Relaxed structures: P63/mmc Ti(10-10) on Pnma Sn2S3(001)

5 cells of Ti(10-10) on 2 of Sn2S3(001), with [2-423] along [010]; the film is strained by +1.3% and −2.3% in the plane and +0.9% along its normal. The learned potential PET-MAD placed the film on the substrate, for up to three pairs of terminations. DFT then relaxed up to 6 Å on each side of the interface, with the rest of the substrate held and the rest of the film rigid, and the same atoms of each slab alone.

The interface (S48Sn32Ti50), relaxed in r2SCAN+rVV10:
130
Lattice="-7.5103 0 0 -3.7552 -8.9544 0 0 0 53.76" pbc="T T F"
S -4.696 -1.909 7.108
S -0.941 -1.909 7.108
Sn -6.572 -0.219 7.822
Sn -2.817 -0.219 7.822
S -6.576 -4.734 8.577
S -2.821 -4.734 8.577
Sn -8.451 -3.109 9.314
Sn -4.696 -3.109 9.314
S -8.453 -7.51 10.091
S -4.697 -7.51 10.091
S -6.573 -1.504 10.116
S -2.818 -1.504 10.116
Sn -6.572 -5.926 10.841
Sn -2.817 -5.926 10.841
S -8.449 -4.291 11.604
S -4.694 -4.291 11.604
Sn -8.449 -8.785 12.485
Sn -4.694 -8.785 12.485
S -10.327 -7.037 13.104
S -6.572 -7.037 13.104
S -6.572 -2.559 14.171
S -2.816 -2.559 14.171
Sn -8.449 -4.308 14.79
Sn -4.694 -4.308 14.79
S -8.449 -8.777 15.661
S -4.694 -8.777 15.661
Sn -6.572 -1.464 16.431
Sn -2.816 -1.464 16.431
S -6.572 -5.931 17.108
S -2.816 -5.931 17.108
S -8.449 -3.023 17.218
S -4.694 -3.023 17.218
Sn -8.449 -7.49 17.895
Sn -4.694 -7.49 17.895
S -6.572 -0.178 18.665
S -2.816 -0.178 18.665
Sn -6.571 -4.647 19.537
Sn -2.816 -4.647 19.537
S -8.449 -6.395 20.155
S -4.694 -6.395 20.155
S -4.694 -1.918 21.223
S -0.939 -1.918 21.223
Sn -6.572 -0.17 21.841
Sn -2.816 -0.17 21.841
S -6.572 -4.655 22.713
S -2.816 -4.655 22.713
Sn -8.449 -3.013 23.483
Sn -4.694 -3.013 23.483
S -8.449 -7.5 24.16
S -4.694 -7.5 24.16
S -6.572 -1.454 24.269
S -2.816 -1.454 24.269
Sn -6.571 -5.942 24.946
Sn -2.816 -5.942 24.946
S -8.449 -4.3 25.716
S -4.694 -4.3 25.716
Sn -8.449 -8.785 26.588
Sn -4.694 -8.785 26.588
S -10.327 -7.037 27.206
S -6.572 -7.037 27.206
S -6.572 -2.559 28.274
S -2.816 -2.559 28.274
Sn -8.449 -4.308 28.892
Sn -4.694 -4.308 28.892
S -4.674 -8.528 29.474
S -8.347 -8.787 29.929
Sn -2.566 -1.365 30.531
Sn -6.589 -1.378 30.587
S -6.476 -6.037 31.405
S -4.697 -3.185 31.367
S -2.701 -6.181 31.763
Sn -4.6 -7.826 31.907
Sn -8.258 -7.663 32.249
Sn -5.962 -4.307 33.176
S -8.289 -2.928 33.217
Sn -2.996 -4.213 34.085
S -3.311 -1.464 34.075
S -6.308 -0.336 34.422
Ti -1.148 -0.651 34.535
S -5.618 -7.261 35.009
S -8.573 -5.992 34.961
Ti -7.887 -8.481 35.108
Ti -3.132 -7.185 35.43
Ti -7.658 -3.629 35.446
Ti -5.053 -4.94 35.791
Ti -3.684 -2.381 36.305
Ti -6.311 -1.145 36.674
Ti -2.287 -4.761 36.846
Ti -7.303 -6.398 36.88
Ti -5.017 -8.35 37.054
Ti -1.291 -2.203 37.886
Ti -6.542 -3.94 38.031
Ti -3.699 -0.346 38.119
Ti -9.706 -7.633 38.197
Ti -4.28 -5.868 38.404
Ti -3.874 -3.134 39.059
Ti -6.918 -6.698 39.348
Ti -9.121 -4.916 39.314
Ti -6.207 -1.362 39.312
Ti -4.733 -8.574 39.426
Ti -8.414 -8.507 40.862
Ti -3.157 -6.716 40.862
Ti -5.41 -4.925 40.862
Ti -7.663 -3.135 40.862
Ti -2.406 -1.344 40.862
Ti -5.788 -7.607 41.768
Ti -8.041 -5.816 41.768
Ti -2.784 -4.026 41.768
Ti -5.037 -2.235 41.768
Ti -7.29 -0.444 41.768
Ti -9.538 -7.615 43.414
Ti -4.281 -5.824 43.414
Ti -6.534 -4.033 43.414
Ti -1.277 -2.242 43.414
Ti -3.53 -0.451 43.414
Ti -4.662 -8.507 44.307
Ti -6.915 -6.716 44.307
Ti -9.168 -4.925 44.307
Ti -3.91 -3.134 44.307
Ti -6.163 -1.343 44.307
Ti -8.409 -8.511 45.851
Ti -3.152 -6.721 45.851
Ti -5.405 -4.93 45.851
Ti -7.658 -3.139 45.851
Ti -2.401 -1.348 45.851
Ti -5.786 -7.613 46.707
Ti -8.039 -5.822 46.707
Ti -2.782 -4.031 46.707
Ti -5.035 -2.24 46.707
Ti -7.288 -0.449 46.707

The strained slab of P63/mmc Ti(10-10) alone (Ti50), relaxed in r2SCAN+rVV10:
50
Lattice="-7.5103 0 0 -3.7552 -8.9544 0 0 0 24" pbc="T T F"
Ti -8.416 -8.532 6.577
Ti -3.158 -6.741 6.577
Ti -5.41 -4.95 6.578
Ti -7.664 -3.159 6.577
Ti -2.408 -1.37 6.578
Ti -5.786 -7.636 7.431
Ti -8.039 -5.845 7.431
Ti -2.782 -4.055 7.431
Ti -5.035 -2.263 7.431
Ti -7.289 -0.472 7.431
Ti -9.54 -7.636 8.989
Ti -4.283 -5.845 8.988
Ti -6.536 -4.055 8.988
Ti -1.278 -2.263 8.988
Ti -3.532 -0.473 8.988
Ti -4.659 -8.531 9.906
Ti -6.912 -6.74 9.906
Ti -9.165 -4.949 9.905
Ti -3.907 -3.158 9.906
Ti -6.161 -1.367 9.905
Ti -8.412 -8.533 11.547
Ti -3.155 -6.742 11.547
Ti -5.408 -4.951 11.547
Ti -7.661 -3.16 11.547
Ti -2.403 -1.369 11.547
Ti -5.786 -7.633 12.453
Ti -8.039 -5.842 12.453
Ti -2.781 -4.051 12.453
Ti -5.034 -2.26 12.453
Ti -7.288 -0.469 12.453
Ti -9.536 -7.64 14.099
Ti -4.279 -5.849 14.099
Ti -6.532 -4.058 14.099
Ti -1.274 -2.267 14.099
Ti -3.527 -0.477 14.099
Ti -4.659 -8.532 14.992
Ti -6.912 -6.741 14.992
Ti -9.165 -4.95 14.992
Ti -3.908 -3.159 14.992
Ti -6.161 -1.369 14.992
Ti -8.407 -8.537 16.536
Ti -3.15 -6.746 16.536
Ti -5.403 -4.955 16.536
Ti -7.656 -3.164 16.536
Ti -2.398 -1.373 16.536
Ti -5.783 -7.638 17.392
Ti -8.036 -5.848 17.392
Ti -2.779 -4.057 17.392
Ti -5.032 -2.266 17.392
Ti -7.285 -0.475 17.392
